Relaxed structures: P63/mmc PdTe(0001) on Imm2 Cu2SnTe3(101)

3 cells of PdTe(0001) on 1 of Cu2SnTe3(101), with [01-10] along [10-1]; the film is strained by +3.3% and +3.0% in the plane and −3.2% along its normal. The learned potential PET-MAD placed the film on the substrate, for up to three pairs of terminations. DFT then relaxed up to 6 Å on each side of the interface, with the rest of the substrate held and the rest of the film rigid, and the same atoms of each slab alone.

The interface (8 Cu, 15 Pd, 4 Sn and 27 Te atoms), relaxed in r2SCAN+rVV10:
54
Lattice="7.4419 0 0 -3.7209 6.4596 0 0 0 38.4" pbc="T T F"
Te 3.774 2.288 6.565
Te 0.053 4.161 6.564
Te 3.505 6.458 6.572
Sn -1.279 6.457 7.337
Cu 6.175 2.157 7.479
Cu 2.454 4.296 7.475
Te -1.174 2.322 10.05
Te 2.547 4.136 10.045
Te 2.288 0.002 10.237
Sn 5.033 0 10.92
Cu 1.179 2.2 11.016
Cu 4.9 4.259 11.016
Te 1.366 2.326 13.562
Te -2.355 4.134 13.562
Te 4.84 0.042 13.79
Cu 0.024 4.285 14.392
Sn 0.157 0.001 14.543
Cu 3.719 2.22 14.543
Te -0.029 4.396 16.976
Te 3.557 2.603 17.101
Te 7.028 0.445 17.339
Cu 2.325 4.632 18.046
Cu -1.527 2.666 18.107
Sn 2.472 0.102 18.279
Pd 4.066 1.639 19.649
Pd 0.354 3.8 19.574
Pd -3.37 5.885 19.678
Te -2.126 3.793 20.714
Te 1.555 5.962 20.7
Te 1.456 1.849 21.035
Pd 3.835 2.101 22.343
Pd 0.148 4.14 22.302
Pd 3.759 6.381 22.347
Te 6.3 1.973 23.716
Te 2.619 4.154 23.702
Te -1.093 6.241 23.695
Pd 3.871 1.911 25.097
Pd 0.15 4.064 25.097
Pd -3.571 6.218 25.097
Te 1.391 1.911 26.479
Te -2.33 4.064 26.479
Te 1.391 6.218 26.479
Pd 3.865 1.906 27.854
Pd 0.144 4.059 27.854
Pd -3.577 6.212 27.854
Te -1.083 1.913 29.282
Te 2.638 4.066 29.282
Te -1.083 6.22 29.282
Pd 3.877 1.907 30.664
Pd 0.156 4.061 30.664
Pd -3.565 6.214 30.664
Te 1.391 1.907 31.845
Te -2.33 4.06 31.845
Te 1.391 6.214 31.845

The strained slab of P63/mmc PdTe(0001) alone (15 Pd and 15 Te atoms), relaxed in r2SCAN+rVV10:
30
Lattice="7.4419 0 0 -3.7209 6.4596 0 0 0 25.6" pbc="T T F"
Te 3.869 1.932 6.798
Te 0.148 4.085 6.798
Te -3.572 6.238 6.798
Pd -1.089 1.933 7.784
Pd 2.632 4.086 7.784
Pd -1.089 6.239 7.784
Pd 3.87 1.932 9.365
Pd 0.15 4.085 9.365
Pd -3.571 6.238 9.365
Te -1.085 1.948 10.487
Te 2.636 4.101 10.487
Te -1.085 6.254 10.487
Pd 3.9 2.037 12.046
Pd 0.179 4.19 12.046
Pd -3.542 6.344 12.046
Te 1.419 2.037 13.427
Te -2.302 4.19 13.427
Te 1.419 6.344 13.427
Pd 3.894 2.032 14.802
Pd 0.173 4.185 14.802
Pd -3.548 6.338 14.802
Te -1.054 2.039 16.23
Te 2.667 4.192 16.23
Te -1.054 6.346 16.23
Pd 3.906 2.033 17.613
Pd 0.185 4.186 17.613
Pd -3.536 6.34 17.613
Te 1.42 2.033 18.794
Te -2.301 4.186 18.794
Te 1.42 6.34 18.794

The interface (8 Cu, 15 Pd, 4 Sn and 27 Te atoms), relaxed in r2SCAN+rVV10:
54
Lattice="7.4419 0 0 -3.7209 6.4596 0 0 0 40.32" pbc="T T F"
Te 3.774 2.288 7.08
Te 0.053 4.161 7.079
Te 3.505 6.458 7.087
Sn -1.279 6.457 7.852
Cu 6.175 2.157 7.994
Cu 2.454 4.296 7.99
Te -1.174 2.322 10.565
Te 2.547 4.136 10.56
Te 2.288 0.002 10.752
Sn 5.033 0 11.435
Cu 1.179 2.2 11.531
Cu 4.9 4.259 11.531
Te 1.366 2.326 14.077
Te -2.355 4.134 14.077
Te 4.8 0.002 14.296
Sn 0.118 0.001 14.968
Cu 0.006 4.25 15.045
Cu 3.726 2.214 15.05
Te 3.857 2.347 17.6
Te 0.136 4.129 17.595
Te 7.287 0.01 17.824
Sn 2.619 0.008 18.487
Cu -1.231 2.217 18.581
Cu 2.489 4.263 18.58
Te -1.214 2.168 21.114
Te 2.505 4.321 21.114
Te 2.509 0.015 21.277
Pd 5.041 0.012 22.291
Pd 1.24 2.212 22.286
Pd 4.961 4.273 22.283
Te 0.024 0.035 23.79
Te 3.777 2.203 23.798
Te 0.061 4.323 23.792
Pd 5.015 0.039 25.126
Pd 1.292 2.197 25.124
Pd -2.43 4.343 25.119
Te 2.542 0.052 26.513
Te -1.179 2.205 26.513
Te 2.542 4.358 26.513
Pd 5.023 0.052 27.895
Pd 1.302 2.205 27.895
Pd -2.419 4.358 27.895
Te 0.066 0.055 29.296
Te 3.787 2.208 29.296
Te 0.066 4.362 29.296
Pd 5.028 0.056 30.591
Pd 1.307 2.209 30.591
Pd -2.414 4.362 30.591
Te 2.528 0.031 32.324
Te -1.193 2.185 32.324
Te 2.528 4.338 32.324
Pd 5.01 0.028 33.234
Pd 1.289 2.182 33.234
Pd -2.432 4.335 33.234

The strained slab of P63/mmc PdTe(0001) alone (15 Pd and 15 Te atoms), relaxed in r2SCAN+rVV10:
30
Lattice="7.4419 0 0 -3.7209 6.4596 0 0 0 25.6" pbc="T T F"
Te 2.529 0.019 6.775
Te -1.192 2.173 6.772
Te 2.529 4.326 6.773
Pd 5.01 0.015 7.932
Pd 1.288 2.168 7.932
Pd -2.433 4.32 7.932
Te 0.054 0.024 9.332
Te 3.776 2.178 9.332
Te 0.055 4.329 9.333
Pd 5.027 0.035 10.733
Pd 1.304 2.19 10.733
Pd -2.416 4.34 10.733
Te 2.547 0.043 12.115
Te -1.174 2.196 12.115
Te 2.547 4.349 12.115
Pd 5.027 0.043 13.497
Pd 1.306 2.196 13.497
Pd -2.415 4.349 13.497
Te 0.07 0.046 14.898
Te 3.791 2.2 14.898
Te 0.07 4.353 14.898
Pd 5.032 0.047 16.193
Pd 1.311 2.2 16.193
Pd -2.41 4.354 16.193
Te 2.532 0.023 17.926
Te -1.189 2.176 17.926
Te 2.532 4.329 17.926
Pd 5.015 0.02 18.837
Pd 1.294 2.173 18.837
Pd -2.427 4.326 18.837
